Relaxed point defects in CsYZnTe3 (Cmcm)

Each is one defect in a periodic cell, named by the atoms that it adds and removes. Nearby atoms may have rearranged, and its site needn't be the most stable one. Unless it was free, the lattice is the bulk crystal's, which may come from another functional.

One interstitial H atom (Cs8HTe24Y8Zn8, charge +1), loosely relaxed in r2SCAN+rVV10:
49
Lattice="6.5771 8.3645 0 4.3848 0 11.6388 10.9619 -8.3645 0" pbc="T T T"
Te 8.776 -6.277 0.625
Te 2.2 2.04 0.621
Te 6.573 2.035 0.613
Te 10.954 2.042 0.696
Cs 15.332 -4.072 2.797
Cs 11.016 -4.044 2.753
Te 4.371 -0.996 2.894
Te 8.725 -1 2.9
Te 17.553 -0.963 2.9
Te 13.217 -0.931 2.903
Zn 10.949 0.633 2.918
Zn 2.198 0.679 2.879
Zn 6.542 0.669 2.855
Zn 15.414 0.732 2.872
Cs 8.784 4.235 2.935
Cs 13.101 4.223 2.959
Te 13.157 -6.277 5.12
Te 6.475 2.112 5.096
Te 15.477 2.16 5.126
Te 10.953 1.873 5.24
Y 4.32 -0.019 5.801
Y 17.608 -0.01 5.811
Y 8.501 0.058 5.755
Y 13.428 0.097 5.761
Te 10.965 -1.84 6.397
Te 6.528 -2.12 6.48
Te 15.384 -2.092 6.48
Te 8.766 6.269 6.49
H 10.956 -3.487 6.667
Zn 6.529 -0.745 8.742
Zn 15.368 -0.699 8.731
Zn 19.725 -0.673 8.727
Te 8.723 0.918 8.701
Te 13.166 0.939 8.713
Te 4.384 0.951 8.708
Te 17.536 0.987 8.712
Cs 13.209 -4.296 8.778
Zn 10.943 -0.625 8.825
Cs 10.925 4.04 8.762
Cs 6.595 4.065 8.762
Cs 15.297 4.066 8.819
Te 10.965 -2.103 10.959
Te 15.366 -2.059 10.981
Te 19.726 -2.056 10.965
Te 13.128 6.269 10.995
Y 8.749 -0.033 11.629
Y 13.163 -0.016 11.636
Y 17.553 0.016 11.622
Y 10.956 8.361 11.623

One interstitial H atom (Cs8HTe24Y8Zn8, charge -1), loosely relaxed in r2SCAN+rVV10:
49
Lattice="6.5771 8.3645 0 4.3848 0 11.6388 10.9619 -8.3645 0" pbc="T T T"
Y 17.483 -0.063 0.024
Y 8.759 -0.044 0.017
Y 4.338 0.308 0.276
Te 12.849 -6.184 0.507
Te 8.686 -6.352 0.678
Te 10.952 2.045 0.68
Te 6.761 2.125 0.672
H 4.304 1.628 2.047
Cs 15.344 -4.027 2.789
Zn 2.88 1.15 2.789
Cs 6.612 -4.164 2.928
Te 13.077 -1.012 2.917
Te 17.472 -0.982 2.894
Zn 6.559 0.62 2.889
Zn 15.304 0.592 2.921
Zn 10.939 0.667 2.925
Cs 10.906 -4.152 2.968
Te 4.459 -1.179 2.963
Te 8.783 -0.986 2.952
Cs 8.75 4.296 2.982
Te 13.174 -6.326 5.121
Te 6.534 2.026 5.129
Te 15.314 2.008 5.176
Te 10.946 2.052 5.18
Y 17.511 -0.072 5.748
Y 4.367 -0.065 5.816
Y 13.111 -0.04 5.833
Y 8.74 0.013 5.889
Te 6.575 -2.086 6.541
Te 10.913 -2.082 6.543
Te 15.289 -2.114 6.487
Te 8.735 6.236 6.477
Zn 15.311 -0.713 8.722
Zn 19.673 -0.719 8.707
Te 4.315 0.916 8.717
Te 13.137 0.946 8.738
Te 17.501 0.944 8.694
Cs 6.517 4.048 8.67
Cs 13.083 -4.284 8.824
Zn 6.566 -0.678 8.791
Zn 10.902 -0.665 8.787
Te 8.742 0.997 8.795
Cs 10.979 4.099 8.798
Cs 15.325 4.097 8.834
Te 19.658 -2.108 10.945
Te 15.322 -2.097 10.975
Te 10.866 -1.969 11.056
Te 13.196 6.38 11.057
Y 17.495 -0.023 11.629

One interstitial H atom (Cs8HTe24Y8Zn8, atomic moments summing to 0.5 μB), relaxed in r2SCAN+rVV10:
49
Lattice="6.5771 8.3645 0 4.3848 0 11.6388 10.9619 -8.3645 0" pbc="T T T"
Te 8.78 -6.286 0.639
Te 6.567 2.045 0.65
Te 2.198 2.052 0.641
Te 10.957 2.067 0.65
Cs 6.584 -4.085 2.868
Cs 10.99 -4.08 2.877
Cs 15.338 -4.073 2.865
Te 4.384 -1.003 2.894
Te 8.773 -0.977 2.902
Te 17.537 -0.962 2.906
Te 13.16 -0.943 2.899
Zn 2.202 0.669 2.891
Zn 6.565 0.654 2.893
Zn 10.952 0.701 2.908
Zn 15.357 0.701 2.888
Cs 8.737 4.28 2.876
Te 13.174 -6.285 5.121
Te 6.558 2.078 5.128
Te 10.953 2.088 5.146
Te 15.378 2.111 5.122
Y 4.365 -0.004 5.802
Y 8.731 0.033 5.801
Y 17.555 0.036 5.815
Y 13.195 0.071 5.794
Te 10.972 -1.995 6.446
Te 6.566 -2.065 6.466
Te 15.346 -2.029 6.463
Te 8.746 6.305 6.48
H 10.969 -4.112 6.863
Cs 13.194 -4.274 8.722
Zn 6.55 -0.698 8.72
Zn 15.367 -0.664 8.72
Zn 19.713 -0.668 8.727
Zn 10.961 -0.65 8.733
Te 4.38 0.967 8.718
Te 8.757 0.97 8.722
Te 13.154 0.982 8.727
Te 17.54 1.002 8.727
Cs 6.566 4.093 8.705
Cs 10.944 4.086 8.721
Cs 15.331 4.091 8.732
Te 10.973 -2.083 10.945
Te 15.357 -2.05 10.968
Te 19.719 -2.065 10.967
Te 13.137 6.289 10.967
Y 8.769 -0.026 11.626
Y 13.154 -0.006 11.632
Y 17.545 0.017 11.626
Y 10.955 8.361 11.631
